Relaxed point defects in Mn3Ge (P63/mmc)

Each is one defect in a periodic cell, named by the atoms that it adds and removes. Nearby atoms may have rearranged, and its site needn't be the most stable one. Unless it was free, the lattice is the bulk crystal's, which may come from another functional.

One Mn vacancy (Ge16Mn47, net moment 41 μB), relaxed in r2SCAN:
63
Lattice="-2.6586 4.6048 -8.819 2.6586 -4.6048 -8.819 -5.4145 -9.2658 0" pbc="T T T"
Mn -3.992 -5.38 -14.397
Mn -1.342 -5.383 -14.382
Mn -4.026 -9.983 -14.33
Mn -5.369 -7.673 -14.339
Ge -2.699 -7.665 -14.324
Mn -2.662 -3.035 -14.346
Ge 0.023 -3.039 -14.33
Mn -1.269 -0.72 -14.333
Mn -4.089 -3.883 -12.152
Mn -4.133 -8.518 -12.13
Ge -5.426 -6.194 -12.134
Mn -2.746 -6.188 -12.144
Mn -1.426 -3.878 -12.143
Ge -2.724 -1.56 -12.119
Mn -0.04 -1.557 -12.127
Mn -1.379 0.758 -12.132
Mn -2.71 -12.278 -9.914
Mn -4.038 -9.999 -9.918
Mn -1.334 -9.985 -9.855
Mn -5.371 -7.673 -9.927
Ge -2.701 -7.68 -9.923
Mn -0.004 -7.64 -9.906
Mn -6.684 -5.378 -9.923
Mn -1.316 -5.359 -9.926
Mn -3.985 -5.349 -9.923
Mn 1.39 -5.325 -9.919
Ge -5.358 -3.06 -9.929
Mn -2.66 -3.046 -9.924
Ge 0.019 -3.042 -9.923
Mn -4.001 -0.778 -9.87
Mn -1.28 -0.72 -9.927
Ge -2.635 1.566 -9.923
Ge -2.795 -10.795 -7.717
Mn -4.147 -8.492 -7.717
Mn -1.403 -8.532 -7.717
Ge -5.434 -6.16 -7.717
Mn -2.757 -6.166 -7.717
Ge -0.052 -6.147 -7.717
Mn -1.425 -3.863 -7.717
Mn -6.767 -3.843 -7.717
Mn 1.27 -3.833 -7.717
Mn -4.124 -3.726 -7.717
Ge -2.703 -1.526 -7.717
Mn -0.051 -1.548 -7.717
Mn -4.077 0.705 -7.717
Mn -1.374 0.785 -7.717
Mn -2.697 3.07 -7.717
Mn -4.038 -9.999 -5.516
Mn -5.371 -7.673 -5.506
Ge -2.701 -7.68 -5.51
Mn -1.316 -5.359 -5.507
Mn -3.985 -5.349 -5.51
Mn -2.66 -3.046 -5.509
Ge 0.019 -3.042 -5.511
Mn -1.28 -0.72 -5.507
Mn -4.133 -8.518 -3.304
Ge -5.426 -6.194 -3.299
Mn -2.746 -6.188 -3.289
Mn -4.089 -3.883 -3.281
Mn -1.426 -3.878 -3.291
Ge -2.724 -1.56 -3.314
Mn -0.04 -1.557 -3.306
Mn -1.379 0.758 -3.302

One Ge vacancy (Ge15Mn48, net moment 45.1 μB), relaxed in r2SCAN:
63
Lattice="-2.6586 4.6048 -8.819 2.6586 -4.6048 -8.819 -5.4145 -9.2658 0" pbc="T T T"
Mn -4.036 -10.023 -14.329
Mn -5.373 -7.721 -14.339
Ge -2.696 -7.713 -14.329
Mn -3.987 -5.397 -14.331
Mn -1.314 -5.397 -14.328
Mn -2.653 -3.075 -14.319
Ge 0.018 -3.077 -14.325
Mn -1.274 -0.753 -14.326
Mn -4.113 -8.54 -12.119
Ge -5.42 -6.227 -12.129
Mn -2.733 -6.222 -12.125
Mn -4.073 -3.903 -12.124
Mn -1.409 -3.907 -12.112
Ge -2.711 -1.587 -12.123
Mn -0.042 -1.59 -12.124
Mn -1.365 0.726 -12.112
Mn -2.715 -12.326 -9.912
Mn -4.02 -10.038 -9.898
Mn -1.329 -10.002 -9.92
Mn -5.338 -7.696 -9.87
Ge -2.712 -7.747 -9.898
Mn 0.005 -7.68 -9.932
Mn -6.694 -5.418 -9.922
Mn -3.978 -5.392 -9.923
Mn -1.318 -5.4 -9.92
Mn 1.384 -5.358 -9.925
Ge -5.355 -3.108 -9.923
Mn -2.65 -3.076 -9.917
Ge 0.035 -3.074 -9.914
Mn -3.973 -0.792 -9.924
Mn -1.268 -0.75 -9.898
Ge -2.64 1.527 -9.926
Mn -2.855 -10.79 -7.716
Mn -1.48 -8.554 -7.716
Mn -2.8 -6.267 -7.716
Ge -5.423 -6.248 -7.716
Ge -0.076 -6.212 -7.716
Mn -6.811 -3.961 -7.716
Mn -4.112 -3.904 -7.716
Mn -1.462 -3.945 -7.716
Mn 1.245 -3.897 -7.716
Mn -5.468 -1.634 -7.716
Ge -2.754 -1.597 -7.716
Mn -0.087 -1.617 -7.716
Mn -4.125 0.679 -7.716
Mn -1.403 0.732 -7.716
Mn -2.717 3.005 -7.716
Mn -5.338 -7.696 -5.563
Mn -4.02 -10.038 -5.535
Ge -2.712 -7.747 -5.535
Mn -3.978 -5.392 -5.51
Mn -1.318 -5.4 -5.512
Mn -2.65 -3.076 -5.516
Ge 0.035 -3.074 -5.519
Mn -1.268 -0.75 -5.534
Mn -4.113 -8.54 -3.313
Ge -5.42 -6.227 -3.303
Mn -2.733 -6.222 -3.308
Mn -4.073 -3.903 -3.309
Mn -1.409 -3.907 -3.32
Ge -2.711 -1.587 -3.31
Mn -0.042 -1.59 -3.308
Mn -1.365 0.726 -3.321
